Relaxed structures from a DFT study of the aqueous cleavage of the Si-C bond of Si(OSiH3)(OH)2-CH3 (a cluster model of a low-k organosilicate) by water; 3 further explicit waters

They can include metastable forms and fragments. Learned potentials proposed many of the starting structures.

The reactants' complex (1 C, 16 H, 7 O and 2 Si atoms, singlet), relaxed in B3LYP-D4 in a continuum of water:
26
pbc="F F F"
O -0.045 -1.547 0.438
Si 1.037 -0.937 -0.653
O 0.237 -0.241 -1.905
O 1.907 0.179 0.18
Si 2.225 1.759 0.496
C 2.179 -2.227 -1.303
O -2.617 -1.619 -0.329
O -2.083 0.952 -1.16
O -0.569 0.042 2.624
O -1.512 2.159 1.18
H -0.986 -1.684 0.141
H -0.595 0.26 -1.707
H 3.666 2.014 0.257
H 1.418 2.638 -0.384
H 1.909 2.051 1.914
H 2.899 -1.789 -2.013
H 1.618 -3.019 -1.824
H 2.747 -2.69 -0.48
H -2.596 -0.708 -0.709
H -2.813 -2.202 -1.078
H -2.59 1.537 -1.742
H -1.923 1.46 -0.318
H -0.308 -0.567 1.891
H 0.258 0.25 3.085
H -1.174 1.424 1.754
H -2.289 2.505 1.643

The products' complex (1 C, 16 H, 7 O and 2 Si atoms, singlet), relaxed in B3LYP-D4 in a continuum of water:
26
pbc="F F F"
O 0.822 -0.51 1.946
Si 0.579 -0.416 0.339
O -0.772 -1.175 -0.162
O 1.842 -1.105 -0.4
Si 2.489 -2.274 -1.359
C 0.217 0.098 -3.45
O -2.909 -0.584 1.374
O 0.525 1.198 -0.015
O -0.64 2.938 1.834
O -1.281 0.687 3.204
H -3.522 0.054 0.978
H -2.462 -0.094 2.105
H 1.416 -3.132 -1.915
H 3.235 -1.626 -2.462
H 3.417 -3.096 -0.547
H 0.122 -0.988 -3.316
H 0.17 0.343 -4.521
H 1.18 0.436 -3.041
H -1.611 -0.974 0.334
H -0.606 0.603 -2.922
H -0.169 2.412 1.148
H 0.316 1.459 -0.926
H -1.104 1.602 2.862
H 0.041 3.505 2.227
H -1.411 0.768 4.161
H 0.117 -0.13 2.527

An intermediate (1 C, 16 H, 7 O and 2 Si atoms, singlet), relaxed in B3LYP-D4 in a continuum of water:
26
pbc="F F F"
O 0.966 0.618 -1.746
Si 0.148 -0.643 -1.243
O -1.251 -0.581 -0.605
O 0.901 -1.993 -1.588
Si 1.039 -3.652 -1.447
C 1.651 -0.992 1.467
O 0.18 2.743 1.525
O -1.511 0.61 1.873
O -0.113 2.846 -1.181
O -2.647 1.727 -1.327
H -0.198 3.497 2.003
H -1.175 -0.013 2.534
H 0.922 -4.217 -2.808
H 2.366 -3.933 -0.864
H -0.042 -4.149 -0.569
H 1.825 -0.699 2.513
H 0.729 -1.589 1.419
H 2.5 -1.58 1.093
H -0.431 1.985 1.714
H 1.556 -0.064 0.879
H -3.225 2.002 -0.599
H -1.439 0.13 1.013
H 0.02 2.908 -0.199
H 0.562 1.557 -1.545
H -1.069 2.616 -1.276
H -2.266 0.865 -1.037

An intermediate (1 C, 16 H, 7 O and 2 Si atoms, singlet), relaxed in B3LYP-D4 in a continuum of water:
26
pbc="F F F"
O 1.22 -0.154 0.286
Si 0.048 0.892 -0.397
O -1.579 0.313 -0.51
O -0.327 1.465 1.249
Si 0.509 1.556 2.636
C 0.441 2.628 -1.004
O -1.643 -2.259 -0.393
O 0.399 0.091 -1.981
O -0.107 -2.45 -2.397
O 0.086 -2.319 1.518
H 1.738 -0.618 -0.39
H -2.095 0.624 0.251
H 0.641 0.241 3.325
H -0.208 2.469 3.57
H 1.884 2.099 2.447
H 0.619 2.703 -2.087
H 1.345 2.991 -0.486
H -0.374 3.318 -0.731
H -1.728 -1.235 -0.457
H -1.036 -2.394 0.422
H 0.164 -1.481 -2.288
H 0.052 0.584 -2.738
H 0.694 -2.971 -2.235
H -1.048 -2.487 -1.214
H -0.253 -2.097 2.399
H 0.56 -1.506 1.203

An intermediate (1 C, 16 H, 7 O and 2 Si atoms, singlet), relaxed in B3LYP-D4 in a continuum of water:
26
pbc="F F F"
O 0.422 -1.092 -2.084
Si 0.322 0.055 -0.873
O -0.815 1.291 -1.02
O 1.659 0.989 -1.422
Si 2.961 1.802 -0.877
C 0.928 -0.35 0.845
O -0.791 -3.708 -0.279
O -2.017 2.239 1.279
O -1.439 -1.057 -0.485
O -2.69 -0.346 1.825
H 1.2 -0.955 -2.643
H -0.417 2.094 -1.391
H 3.967 0.884 -0.28
H 2.585 2.804 0.157
H 3.592 2.515 -2.016
H 1.08 0.589 1.404
H 1.911 -0.845 0.773
H 0.262 -0.992 1.434
H -0.578 -3.95 0.636
H 0.039 -3.845 -0.764
H -1.311 2.583 1.848
H -1.56 1.949 0.453
H -1.913 -0.817 0.354
H -1.222 -2.019 -0.4
H -3.654 -0.442 1.78
H -2.522 0.627 1.747

A reactant or product on its own (6 H, 4 O and 2 Si atoms, singlet), relaxed in B3LYP-D4 in a continuum of water:
12
pbc="F F F"
O -1.291 1.929 0.038
Si -0.788 0.436 0.47
O 0.247 0.451 1.739
O -2.203 -0.311 0.795
O 0.019 -0.307 -0.72
Si 1.414 -0.958 -1.309
H -0.63 2.605 -0.171
H -0.037 0.858 2.571
H -2.192 -1.245 1.052
H 2.207 0.1 -1.977
H 2.203 -1.549 -0.201
H 1.05 -2.008 -2.287
